Relaxed structures from a DFT study of Ta3P (P42/nbc)

They can include metastable forms and reference structures, such as a clean host or a free molecule. Learned potentials proposed many of the starting structures, and made any amorphous part.

A crystal (Ta3P), relaxed in rev-vdW-DF2:
{"group": "P4_2/n", "origin": 2, "cell": {"a": 10.178, "c": 5.025}, "sites": [["P", "8g", 0.0428, 0.2497, 0.5002], ["Ta", "8g", 0.049, 0.5492, 0.2499], ["Ta", "8g", 0.1037, 0.2499, 0.0002], ["Ta", "8g", 0.1574, 0.6575, 0.7498]]}

A crystal (Ta3P), relaxed in rev-vdW-DF2:
{"group": "P4_2/nbc", "origin": 2, "cell": {"a": 10.178, "c": 5.025}, "sites": [["P", "8i", 0.0428, 0.75, 0.5], ["Ta", "8h", 0.1037, 0.75, 0], ["Ta", "8j", 0.0491, 0.0491, 0.75], ["Ta", "8j", 0.1574, 0.1574, 0.25]]}
